Relaxed point defects in Ag2HgSiTeSe3 (P1)

Each is one defect in a periodic cell, named by the atoms that it adds and removes. Nearby atoms may have rearranged, and its site needn't be the most stable one. Unless it was free, the lattice is the bulk crystal's, which may come from another functional.

One Ag vacancy (Ag15Hg8Se24Si8Te8), relaxed in r2SCAN+rVV10:
63
Lattice="0.0298 12.418 0.0243 -5.9526 0.2979 -11.2623 -11.8937 18.6443 -0.0573" pbc="T T T"
Ag -12.035 12.467 -11.251
Si -15.146 15.848 -11.302
Se -7.922 4.861 -10.093
Se -7.868 11.067 -10.111
Se -13.867 17.328 -10.132
Te -16.755 20.674 -9.927
Se -13.729 23.193 -9.93
Te -10.784 14.515 -9.805
Te -10.844 20.963 -9.665
Te -16.704 27.005 -9.747
Hg -15.373 24.824 -8.764
Hg -9.672 18.697 -8.723
Hg -9.542 12.411 -8.496
Hg -15.252 18.939 -8.37
Ag -12.775 15.898 -8.266
Ag -6.65 15.907 -8.232
Ag -6.844 9.74 -8.103
Se -7.703 7.536 -7.06
Se -13.304 20.243 -7.12
Se -7.648 13.822 -7.016
Se -11.124 23.407 -6.987
Se -13.625 26.205 -7.018
Se -4.968 11.137 -6.862
Se -10.97 17.271 -6.889
Se -4.971 4.877 -6.846
Ag -9.124 21.891 -5.86
Ag -3.087 3.126 -5.672
Si -6.24 6.401 -5.719
Ag -3.062 9.458 -5.695
Si -6.233 12.615 -5.673
Ag -9.061 15.638 -5.707
Si -12.173 18.832 -5.728
Si -12.166 24.985 -5.732
Se -4.933 7.814 -4.474
Se -10.909 13.989 -4.492
Se -4.928 14.011 -4.411
Se -10.812 20.173 -4.443
Te -7.883 11.34 -4.241
Te -7.816 17.563 -4.164
Te -13.776 23.754 -4.196
Te -13.783 30.058 -4.18
Hg -12.719 27.778 -3.118
Hg -6.684 9.208 -3.035
Hg -12.552 21.601 -3.045
Hg -6.679 15.408 -2.941
Ag -3.866 6.469 -2.512
Ag -9.747 25.133 -2.488
Ag -3.889 12.731 -2.386
Ag -9.802 18.835 -2.425
Se -10.593 16.543 -1.554
Se -4.665 10.461 -1.448
Se -4.698 16.716 -1.369
Se -10.582 22.907 -1.43
Se -2.028 7.774 -1.154
Se -7.932 20.209 -1.21
Se -7.932 13.969 -1.132
Se -1.991 14.027 -1.139
Ag -11.852 30.826 -0.222
Ag -11.881 24.779 -0.11
Si -3.273 9.332 -0.016
Si -3.26 15.559 -0.017
Ag -5.9 18.645 -0.011
Si -9.172 21.754 -0.044
